Relaxed crystal structures

BaAg2SiSe3S (Cm), relaxed in r2SCAN+rVV10:
{"group": "Cm", "cell": {"a": 8.172, "b": 9.933, "c": 6.433, "beta": 130.2}, "sites": [["Ba", "2a", 0, 0, 0], ["Si", "2a", 0.4837, 0, -0.0242], ["Ag", "4b", 0.5025, 0.2565, 0.4886], ["Se", "2a", 0.5319, 0, 0.3657], ["Se", "4b", 0.6441, 0.1893, -0.0171], ["S", "2a", 0.1557, 0, 0.6198]]}

BaAg2TiS4 (I222), relaxed in r2SCAN+rVV10:
{"group": "I222", "cell": {"a": 7.128, "b": 6.531, "c": 8.113}, "sites": [["Ba", "2a", 0, 0, 0], ["Ti", "2c", 0, 0, 0.5], ["Ag", "4j", 0, 0.5, 0.3185], ["S", "8k", 0.1932, 0.1887, 0.3363]]}

RbAg2NbS4 (I222), relaxed in r2SCAN:
{"group": "I222", "cell": {"a": 7.512, "b": 6.44, "c": 8.648}, "sites": [["Rb", "2a", 0, 0, 0], ["Nb", "2c", 0, 0, 0.5], ["Ag", "4j", 0, 0.5, 0.329], ["S", "8k", 0.1844, 0.1907, 0.3425]]}

CsAgZrS3 (P21/m), relaxed in r2SCAN+rVV10:
{"group": "P2_1/m", "cell": {"a": 8.736, "b": 3.874, "c": 9.87, "beta": 112.92}, "sites": [["Cs", "2e", 0.246, 0.25, 0.2724], ["Ag", "2e", 0.0705, 0.25, 0.6081], ["Zr", "2e", 0.6859, 0.25, 0.1528], ["S", "2e", 0.1284, 0.25, 0.8759], ["S", "2e", 0.5243, 0.25, 0.867], ["S", "2e", 0.7501, 0.25, 0.4249]]}

BaAg2GeS4 (P3121), relaxed in r2SCAN+rVV10:
{"group": "P3_121", "cell": {"a": 6.449, "c": 16.029}, "sites": [["Ba", "3b", 0.5506, 0, "5/6"], ["Ge", "3a", 0.7198, 0, "1/3"], ["Ag", "6c", 0.0998, 0.7349, 0.4036], ["S", "6c", 0.0782, 0.3278, 0.3405], ["S", "6c", 0.5166, 0.9831, 0.4467]]}

BaAg2GeS4 (Ama2), relaxed in r2SCAN+rVV10:
{"group": "Ama2", "cell": {"a": 10.982, "b": 10.846, "c": 6.476}, "sites": [["Ba", "4a", 0, 0, 0], ["Ge", "4b", 0.25, 0.1423, 0.4328], ["Ag", "8c", 0.1227, 0.3101, 0.9479], ["S", "4b", 0.25, 0.1089, 0.7662], ["S", "4b", 0.25, 0.9647, 0.2562], ["S", "8c", 0.0872, 0.2407, 0.3114]]}
